Relaxed structures: P63/mmc Ti2AlC(0001) on Fm-3m NaI(100)

15 cells of Ti2AlC(0001) on 6 of NaI(100), with [11-20] along [011]; the film is strained by +2.4% and −1.4% in the plane and −0.2% along its normal. The learned potential PET-MAD placed the film on the substrate, for up to three pairs of terminations. DFT then relaxed up to 6 Å on each side of the interface, with the rest of the substrate held and the rest of the film rigid, and the same atoms of each slab alone.

The interface (30 Al, 30 C, 36 I, 36 Na and 60 Ti atoms), relaxed in r2SCAN+rVV10:
192
Lattice="-9.0239 0 0 -4.512 -13.5359 0 0 0 43.2" pbc="T T F"
I -9.018 -9.025 6.556
I -4.506 -9.025 6.556
I -9.018 -4.513 6.556
I -4.506 -4.513 6.556
I -9.018 -0.001 6.556
I -4.506 -0.001 6.556
Na -11.273 -11.28 6.729
Na -6.761 -11.28 6.729
Na -11.273 -6.768 6.729
Na -6.761 -6.768 6.729
Na -6.761 -2.256 6.729
Na -2.249 -2.256 6.729
Na -13.524 -13.531 9.766
Na -9.012 -13.531 9.766
I -11.277 -11.279 9.832
I -6.765 -11.279 9.832
Na -9.012 -9.019 9.766
Na -4.5 -9.019 9.766
I -11.277 -6.767 9.832
I -6.765 -6.767 9.832
Na -9.012 -4.507 9.766
Na -4.5 -4.507 9.766
I -6.765 -2.255 9.832
I -2.253 -2.255 9.832
Na -11.28 -11.28 12.989
Na -6.768 -11.28 12.989
I -9.024 -9.024 12.989
I -4.512 -9.024 12.989
Na -6.768 -6.768 12.989
Na -2.256 -6.768 12.989
I -9.024 -4.512 12.989
I -4.512 -4.512 12.989
Na -6.768 -2.256 12.989
Na -2.256 -2.256 12.989
I -4.512 0 12.989
I 0 0 12.989
I -11.28 -11.28 16.179
I -6.768 -11.28 16.179
Na -9.024 -9.024 16.179
Na -4.512 -9.024 16.179
I -6.768 -6.768 16.179
I -2.256 -6.768 16.179
Na -9.024 -4.512 16.179
Na -4.512 -4.512 16.179
I -6.768 -2.256 16.179
I -2.256 -2.256 16.179
Na -4.512 0 16.179
Na 0 0 16.179
Na -11.272 -6.749 19.203
I -4.533 -9.077 19.307
I -8.973 -9.042 19.326
I -8.954 -4.458 19.331
I -4.55 -4.423 19.3
Na -11.259 -11.218 19.434
Na -6.725 -6.756 19.391
Na -6.766 -2.223 19.415
I -13.527 -13.524 19.47
I -9.022 -13.51 19.482
Na -6.766 -11.266 19.455
Na -2.233 -2.304 19.464
I -2.357 -6.679 22.116
Na -4.545 -8.823 22.433
Na -8.949 -8.546 22.435
Na -4.564 -4.578 22.433
Na -8.944 -4.824 22.472
Na -8.895 -13.46 22.598
Na -0.088 -0.012 22.601
I -6.628 -6.713 22.673
I -6.735 -11.093 22.915
I -2.136 -2.788 23.033
I -6.684 -2.196 23.024
I -11.13 -10.539 23.088
Ti -11.103 -6.66 25.305
Ti -11.133 -12.146 25.394
Ti -8.124 -12.134 25.413
Ti -5.122 -12.122 25.41
Ti -9.62 -9.365 25.419
Ti -6.609 -9.397 25.388
Ti -3.629 -9.381 25.427
Ti -8.175 -6.666 25.361
Ti -5.077 -6.67 25.357
Ti -9.643 -3.967 25.419
Ti -6.615 -3.987 25.362
Ti -3.602 -3.966 25.416
Ti -8.152 -1.222 25.429
Ti -5.098 -1.228 25.426
Ti -2.11 -1.221 25.418
C -6.619 -5.78 26.435
C -12.638 -11.196 26.475
C -9.63 -11.194 26.467
C -6.622 -11.186 26.494
C -11.132 -8.462 26.464
C -8.116 -8.467 26.489
C -5.121 -8.465 26.501
C -9.637 -5.764 26.495
C -3.599 -5.769 26.466
C -8.126 -3.062 26.467
C -5.118 -3.063 26.472
C -2.11 -3.046 26.515
C -6.623 -0.374 26.517
C -3.611 -0.348 26.551
C -0.613 -0.343 26.553
Ti -11.131 -10.283 27.642
Ti -8.13 -10.273 27.647
Ti -6.621 -7.565 27.631
Ti -3.606 -7.559 27.646
Ti -8.117 -4.87 27.646
Ti -5.118 -4.873 27.644
Ti -6.622 -2.174 27.647
Ti -12.631 -12.979 27.68
Ti -9.638 -12.978 27.679
Ti -6.624 -12.976 27.687
Ti -5.113 -10.274 27.657
Ti -9.632 -7.563 27.651
Ti -2.111 -4.882 27.659
Ti -9.621 -2.155 27.671
Ti -3.624 -2.157 27.67
Al -11.136 -12.055 29.92
Al -8.128 -12.055 29.92
Al -5.12 -12.055 29.92
Al -9.632 -9.348 29.92
Al -6.624 -9.348 29.92
Al -3.616 -9.348 29.92
Al -11.136 -6.64 29.92
Al -8.128 -6.64 29.92
Al -5.12 -6.64 29.92
Al -9.632 -3.933 29.92
Al -6.624 -3.933 29.92
Al -3.616 -3.933 29.92
Al -8.128 -1.226 29.92
Al -5.12 -1.226 29.92
Al -2.112 -1.226 29.92
Ti -12.636 -12.97 32.166
Ti -9.628 -12.97 32.166
Ti -6.62 -12.97 32.166
Ti -11.132 -10.263 32.166
Ti -8.124 -10.263 32.166
Ti -5.116 -10.263 32.166
Ti -9.628 -7.556 32.166
Ti -6.62 -7.556 32.166
Ti -3.612 -7.556 32.166
Ti -8.124 -4.848 32.166
Ti -5.116 -4.848 32.166
Ti -2.108 -4.848 32.166
Ti -9.628 -2.141 32.166
Ti -6.62 -2.141 32.166
Ti -3.612 -2.141 32.166
C -12.636 -11.168 33.309
C -9.628 -11.168 33.309
C -6.62 -11.168 33.309
C -11.132 -8.46 33.309
C -8.124 -8.46 33.309
C -5.116 -8.46 33.309
C -9.628 -5.753 33.309
C -6.62 -5.753 33.309
C -3.612 -5.753 33.309
C -8.124 -3.046 33.309
C -5.116 -3.046 33.309
C -2.108 -3.046 33.309
C -6.62 -0.339 33.309
C -3.612 -0.339 33.309
C -0.604 -0.339 33.309
Ti -11.132 -12.072 34.465
Ti -8.124 -12.072 34.465
Ti -5.116 -12.072 34.465
Ti -9.628 -9.365 34.465
Ti -6.62 -9.365 34.465
Ti -3.612 -9.365 34.465
Ti -11.132 -6.658 34.465
Ti -8.124 -6.658 34.465
Ti -5.116 -6.658 34.465
Ti -9.628 -3.951 34.465
Ti -6.62 -3.951 34.465
Ti -3.612 -3.951 34.465
Ti -8.124 -1.244 34.465
Ti -5.116 -1.244 34.465
Ti -2.108 -1.244 34.465
Al -12.629 -12.992 36.695
Al -9.621 -12.992 36.695
Al -6.613 -12.992 36.695
Al -11.125 -10.285 36.695
Al -8.117 -10.285 36.695
Al -5.109 -10.285 36.695
Al -9.621 -7.578 36.695
Al -6.613 -7.578 36.695
Al -3.605 -7.578 36.695
Al -8.117 -4.871 36.695
Al -5.109 -4.871 36.695
Al -2.101 -4.871 36.695
Al -9.621 -2.164 36.695
Al -6.613 -2.164 36.695
Al -3.605 -2.164 36.695

The strained slab of P63/mmc Ti2AlC(0001) alone (30 Al, 30 C and 60 Ti atoms), relaxed in r2SCAN+rVV10:
120
Lattice="-9.0239 0 0 -4.512 -13.5359 0 0 0 25.6" pbc="T T F"
Ti -11.13 -12.082 7.138
Ti -8.122 -12.082 7.138
Ti -5.114 -12.082 7.138
Ti -9.626 -9.375 7.138
Ti -6.618 -9.375 7.138
Ti -3.61 -9.375 7.138
Ti -11.13 -6.668 7.138
Ti -8.122 -6.668 7.138
Ti -5.114 -6.668 7.138
Ti -9.626 -3.961 7.138
Ti -6.618 -3.961 7.138
Ti -3.61 -3.961 7.138
Ti -8.122 -1.254 7.138
Ti -5.114 -1.254 7.138
Ti -2.107 -1.254 7.138
C -12.636 -11.178 8.253
C -9.628 -11.178 8.253
C -6.62 -11.178 8.253
C -11.132 -8.47 8.253
C -8.124 -8.471 8.253
C -5.116 -8.471 8.253
C -9.628 -5.763 8.253
C -6.62 -5.763 8.253
C -3.612 -5.763 8.253
C -8.124 -3.056 8.253
C -5.116 -3.056 8.253
C -2.108 -3.056 8.253
C -6.62 -0.349 8.253
C -3.612 -0.349 8.253
C -0.604 -0.349 8.253
Ti -12.637 -12.98 9.421
Ti -9.629 -12.98 9.421
Ti -6.621 -12.98 9.421
Ti -11.133 -10.273 9.421
Ti -8.125 -10.273 9.421
Ti -5.117 -10.273 9.421
Ti -9.629 -7.565 9.421
Ti -6.621 -7.565 9.421
Ti -3.613 -7.565 9.421
Ti -8.125 -4.858 9.421
Ti -5.117 -4.858 9.421
Ti -2.109 -4.858 9.421
Ti -9.629 -2.151 9.421
Ti -6.621 -2.151 9.421
Ti -3.613 -2.151 9.421
Al -11.134 -12.051 11.683
Al -8.126 -12.051 11.683
Al -5.118 -12.051 11.683
Al -9.63 -9.344 11.683
Al -6.622 -9.344 11.683
Al -3.614 -9.344 11.683
Al -11.134 -6.636 11.683
Al -8.126 -6.636 11.683
Al -5.118 -6.636 11.683
Al -9.63 -3.929 11.683
Al -6.622 -3.929 11.683
Al -3.614 -3.929 11.683
Al -8.126 -1.222 11.683
Al -5.118 -1.222 11.683
Al -2.11 -1.222 11.683
Ti -12.634 -12.966 13.929
Ti -9.626 -12.966 13.929
Ti -6.618 -12.966 13.929
Ti -11.13 -10.259 13.929
Ti -8.122 -10.259 13.929
Ti -5.114 -10.259 13.929
Ti -9.626 -7.552 13.929
Ti -6.618 -7.552 13.929
Ti -3.61 -7.552 13.929
Ti -8.122 -4.844 13.929
Ti -5.114 -4.844 13.929
Ti -2.106 -4.844 13.929
Ti -9.626 -2.137 13.929
Ti -6.618 -2.137 13.929
Ti -3.611 -2.137 13.929
C -12.635 -11.164 15.072
C -9.627 -11.164 15.072
C -6.619 -11.164 15.072
C -11.131 -8.456 15.072
C -8.123 -8.456 15.072
C -5.115 -8.456 15.072
C -9.627 -5.749 15.072
C -6.619 -5.749 15.072
C -3.611 -5.749 15.072
C -8.123 -3.042 15.072
C -5.115 -3.042 15.072
C -2.107 -3.042 15.072
C -6.619 -0.335 15.072
C -3.611 -0.335 15.072
C -0.603 -0.335 15.072
Ti -11.13 -12.069 16.228
Ti -8.123 -12.069 16.228
Ti -5.115 -12.069 16.228
Ti -9.627 -9.361 16.228
Ti -6.619 -9.361 16.228
Ti -3.611 -9.361 16.228
Ti -11.13 -6.654 16.228
Ti -8.123 -6.654 16.228
Ti -5.115 -6.654 16.228
Ti -9.627 -3.947 16.228
Ti -6.619 -3.947 16.228
Ti -3.611 -3.947 16.228
Ti -8.123 -1.24 16.228
Ti -5.115 -1.24 16.228
Ti -2.107 -1.24 16.228
Al -12.628 -12.989 18.458
Al -9.62 -12.989 18.458
Al -6.612 -12.989 18.458
Al -11.124 -10.281 18.458
Al -8.116 -10.281 18.458
Al -5.108 -10.281 18.458
Al -9.62 -7.574 18.458
Al -6.612 -7.574 18.458
Al -3.604 -7.574 18.458
Al -8.116 -4.867 18.458
Al -5.108 -4.867 18.458
Al -2.1 -4.867 18.458
Al -9.62 -2.16 18.458
Al -6.612 -2.16 18.458
Al -3.604 -2.16 18.458

The interface (30 Al, 30 C, 36 I, 36 Na and 60 Ti atoms), relaxed in r2SCAN+rVV10:
192
Lattice="-9.0239 0 0 -4.512 -13.5359 0 0 0 44.8" pbc="T T F"
I -9.018 -9.025 7.149
I -4.506 -9.025 7.149
I -9.018 -4.513 7.149
I -4.506 -4.513 7.149
I -9.018 -0.001 7.149
I -4.506 -0.001 7.149
Na -11.273 -11.28 7.322
Na -6.761 -11.28 7.322
Na -11.273 -6.768 7.322
Na -6.761 -6.768 7.322
Na -6.761 -2.256 7.322
Na -2.249 -2.256 7.322
Na -13.524 -13.531 10.358
Na -9.012 -13.531 10.358
I -11.277 -11.279 10.424
I -6.765 -11.279 10.424
Na -9.012 -9.019 10.358
Na -4.5 -9.019 10.358
I -11.277 -6.767 10.424
I -6.765 -6.767 10.424
Na -9.012 -4.507 10.358
Na -4.5 -4.507 10.358
I -6.765 -2.255 10.424
I -2.253 -2.255 10.424
Na -11.28 -11.28 13.581
Na -6.768 -11.28 13.581
I -9.024 -9.024 13.581
I -4.512 -9.024 13.581
Na -6.768 -6.768 13.581
Na -2.256 -6.768 13.581
I -9.024 -4.512 13.581
I -4.512 -4.512 13.581
Na -6.768 -2.256 13.581
Na -2.256 -2.256 13.581
I -4.512 0 13.581
I 0 0 13.581
I -11.28 -11.28 16.772
I -6.768 -11.28 16.772
Na -9.024 -9.024 16.772
Na -4.512 -9.024 16.772
I -6.768 -6.768 16.772
I -2.256 -6.768 16.772
Na -9.024 -4.512 16.772
Na -4.512 -4.512 16.772
I -6.768 -2.256 16.772
I -2.256 -2.256 16.772
Na -4.512 0 16.772
Na 0 0 16.772
Na -11.268 -11.294 19.879
Na -6.755 -11.283 19.892
I -9.016 -9.023 19.927
I -4.495 -9.021 19.93
Na -11.267 -6.791 19.935
Na -6.755 -6.775 19.902
Na -6.756 -2.263 19.884
Na -2.242 -2.256 19.926
I -9.023 -0.016 19.913
I -4.488 -0.017 19.92
I -9.033 -4.526 19.956
I -4.478 -4.525 19.968
I -11.263 -11.282 22.979
I -6.745 -11.318 23.014
I -6.752 -6.803 23.038
I -6.755 -2.237 22.991
Na -13.486 -13.529 23.068
Na -9.032 -13.53 23.077
Na -8.975 -9.074 23.084
Na -4.521 -9.073 23.09
Na -8.961 -4.519 23.108
Na -4.535 -4.517 23.132
I -11.253 -6.829 23.21
I -2.225 -2.243 23.17
Al -8.142 -12.777 26.532
Al -5.072 -12.798 26.533
Al -11.108 -12.728 26.52
Al -9.581 -10.047 26.531
Al -6.595 -10.025 26.515
Al -3.63 -10.04 26.526
Al -5.096 -7.455 26.538
Al -8.114 -7.426 26.531
Al -11.111 -7.324 26.483
Al -9.565 -4.605 26.53
Al -6.595 -4.57 26.517
Al -3.65 -4.59 26.53
Al -8.118 -1.961 26.533
Al -5.093 -1.975 26.541
Al -2.086 -1.925 26.486
Ti -11.114 -10.97 28.707
Ti -8.104 -10.976 28.719
Ti -5.099 -10.978 28.721
Ti -9.614 -8.27 28.733
Ti -6.604 -8.269 28.733
Ti -3.589 -8.269 28.731
Ti -8.101 -5.565 28.718
Ti -5.102 -5.567 28.72
Ti -2.091 -5.552 28.696
Ti -9.612 -2.847 28.725
Ti -6.603 -2.846 28.724
Ti -3.591 -2.846 28.724
Ti -8.101 -0.15 28.74
Ti -5.102 -0.151 28.743
Ti -2.091 -0.147 28.719
C -12.618 -11.877 29.883
C -9.61 -11.876 29.883
C -6.602 -11.881 29.881
C -11.114 -9.172 29.888
C -8.109 -9.171 29.892
C -5.095 -9.171 29.892
C -9.611 -6.459 29.874
C -6.602 -6.465 29.885
C -3.594 -6.46 29.875
C -8.108 -3.757 29.884
C -5.096 -3.757 29.884
C -2.09 -3.757 29.879
C -6.602 -1.05 29.9
C -3.595 -1.047 29.892
C -0.586 -1.046 29.891
Ti -11.114 -12.778 31.02
Ti -8.105 -12.782 31.018
Ti -5.099 -12.782 31.017
Ti -9.611 -10.079 31.016
Ti -6.602 -10.078 31.017
Ti -3.593 -10.079 31.016
Ti -11.114 -7.363 31.012
Ti -8.109 -7.367 31.017
Ti -5.096 -7.367 31.017
Ti -9.612 -4.664 31.01
Ti -6.602 -4.663 31.014
Ti -3.593 -4.664 31.01
Ti -8.108 -1.958 31.021
Ti -5.096 -1.958 31.022
Ti -2.09 -1.955 31.018
Al -11.115 -11.005 33.295
Al -8.107 -11.005 33.295
Al -5.099 -11.005 33.295
Al -9.611 -8.297 33.295
Al -6.603 -8.297 33.295
Al -3.595 -8.297 33.295
Al -8.107 -5.59 33.295
Al -5.099 -5.59 33.295
Al -2.091 -5.59 33.295
Al -9.611 -2.883 33.295
Al -6.603 -2.883 33.295
Al -3.595 -2.883 33.295
Al -8.107 -0.176 33.295
Al -5.099 -0.176 33.295
Al -2.091 -0.176 33.295
Ti -11.115 -12.799 35.551
Ti -8.107 -12.799 35.551
Ti -5.099 -12.799 35.551
Ti -9.611 -10.091 35.551
Ti -6.603 -10.091 35.551
Ti -3.595 -10.091 35.551
Ti -11.115 -7.384 35.551
Ti -8.107 -7.384 35.551
Ti -5.099 -7.384 35.551
Ti -9.611 -4.677 35.551
Ti -6.603 -4.677 35.551
Ti -3.595 -4.677 35.551
Ti -8.107 -1.97 35.551
Ti -5.099 -1.97 35.551
Ti -2.091 -1.97 35.551
C -12.619 -11.892 36.696
C -9.611 -11.892 36.696
C -6.604 -11.892 36.696
C -11.116 -9.185 36.696
C -8.108 -9.185 36.696
C -5.1 -9.185 36.696
C -9.611 -6.478 36.696
C -6.604 -6.478 36.696
C -3.596 -6.478 36.696
C -8.108 -3.771 36.696
C -5.1 -3.771 36.696
C -2.092 -3.771 36.696
C -6.604 -1.063 36.696
C -3.596 -1.063 36.696
C -0.588 -1.063 36.696
Ti -11.116 -10.99 37.84
Ti -8.108 -10.99 37.84
Ti -5.1 -10.99 37.84
Ti -9.612 -8.282 37.84
Ti -6.604 -8.282 37.84
Ti -3.596 -8.282 37.84
Ti -8.108 -5.575 37.84
Ti -5.1 -5.575 37.84
Ti -2.092 -5.575 37.84
Ti -9.612 -2.868 37.84
Ti -6.604 -2.868 37.84
Ti -3.596 -2.868 37.84
Ti -8.108 -0.161 37.84
Ti -5.1 -0.161 37.84
Ti -2.092 -0.161 37.84

The strained slab of P63/mmc Ti2AlC(0001) alone (30 Al, 30 C and 60 Ti atoms), relaxed in r2SCAN+rVV10:
120
Lattice="-9.0239 0 0 -4.512 -13.5359 0 0 0 25.6" pbc="T T F"
Al -11.107 -12.759 7.136
Al -8.099 -12.759 7.136
Al -5.091 -12.759 7.136
Al -9.603 -10.052 7.136
Al -6.595 -10.052 7.136
Al -3.587 -10.052 7.136
Al -11.107 -7.345 7.136
Al -8.099 -7.345 7.136
Al -5.091 -7.345 7.136
Al -9.603 -4.638 7.136
Al -6.595 -4.638 7.136
Al -3.587 -4.638 7.136
Al -8.099 -1.93 7.136
Al -5.091 -1.93 7.136
Al -2.083 -1.93 7.136
Ti -11.106 -10.969 9.353
Ti -8.098 -10.969 9.353
Ti -5.09 -10.969 9.353
Ti -9.602 -8.262 9.353
Ti -6.594 -8.262 9.353
Ti -3.586 -8.262 9.353
Ti -8.098 -5.555 9.353
Ti -5.09 -5.555 9.353
Ti -2.082 -5.555 9.353
Ti -9.602 -2.848 9.353
Ti -6.594 -2.848 9.353
Ti -3.586 -2.848 9.353
Ti -8.098 -0.14 9.353
Ti -5.09 -0.14 9.353
Ti -2.082 -0.14 9.353
C -12.611 -11.872 10.511
C -9.603 -11.872 10.511
C -6.595 -11.872 10.511
C -11.107 -9.165 10.511
C -8.099 -9.165 10.511
C -5.091 -9.165 10.511
C -9.603 -6.457 10.511
C -6.595 -6.457 10.511
C -3.587 -6.457 10.511
C -8.099 -3.75 10.511
C -5.091 -3.75 10.511
C -2.083 -3.75 10.511
C -6.595 -1.043 10.511
C -3.587 -1.043 10.511
C -0.579 -1.043 10.511
Ti -11.107 -12.778 11.641
Ti -8.099 -12.778 11.641
Ti -5.091 -12.778 11.641
Ti -9.603 -10.07 11.641
Ti -6.595 -10.07 11.641
Ti -3.587 -10.07 11.641
Ti -11.107 -7.363 11.641
Ti -8.099 -7.363 11.641
Ti -5.091 -7.363 11.641
Ti -9.603 -4.656 11.641
Ti -6.595 -4.656 11.641
Ti -3.587 -4.656 11.641
Ti -8.099 -1.949 11.641
Ti -5.091 -1.949 11.641
Ti -2.083 -1.949 11.641
Al -11.108 -10.994 13.916
Al -8.1 -10.994 13.916
Al -5.092 -10.994 13.916
Al -9.604 -8.287 13.916
Al -6.596 -8.287 13.916
Al -3.588 -8.287 13.916
Al -8.1 -5.579 13.916
Al -5.092 -5.579 13.916
Al -2.084 -5.579 13.916
Al -9.604 -2.872 13.916
Al -6.596 -2.872 13.916
Al -3.588 -2.872 13.916
Al -8.1 -0.165 13.916
Al -5.092 -0.165 13.916
Al -2.084 -0.165 13.916
Ti -11.108 -12.788 16.172
Ti -8.1 -12.788 16.172
Ti -5.092 -12.788 16.172
Ti -9.604 -10.081 16.172
Ti -6.596 -10.081 16.172
Ti -3.588 -10.081 16.172
Ti -11.108 -7.373 16.172
Ti -8.1 -7.373 16.172
Ti -5.092 -7.373 16.172
Ti -9.604 -4.666 16.172
Ti -6.596 -4.666 16.172
Ti -3.588 -4.666 16.172
Ti -8.1 -1.959 16.172
Ti -5.092 -1.959 16.172
Ti -2.084 -1.959 16.172
C -12.613 -11.882 17.317
C -9.605 -11.882 17.317
C -6.597 -11.882 17.317
C -11.109 -9.174 17.317
C -8.101 -9.174 17.317
C -5.093 -9.174 17.317
C -9.605 -6.467 17.317
C -6.597 -6.467 17.317
C -3.589 -6.467 17.317
C -8.101 -3.76 17.317
C -5.093 -3.76 17.317
C -2.085 -3.76 17.317
C -6.597 -1.053 17.317
C -3.589 -1.053 17.317
C -0.581 -1.053 17.317
Ti -11.109 -10.979 18.46
Ti -8.101 -10.979 18.46
Ti -5.093 -10.979 18.46
Ti -9.605 -8.272 18.46
Ti -6.597 -8.272 18.46
Ti -3.589 -8.272 18.46
Ti -8.101 -5.564 18.46
Ti -5.093 -5.564 18.46
Ti -2.085 -5.564 18.46
Ti -9.605 -2.857 18.46
Ti -6.597 -2.857 18.46
Ti -3.589 -2.857 18.46
Ti -8.101 -0.15 18.46
Ti -5.093 -0.15 18.46
Ti -2.085 -0.15 18.46
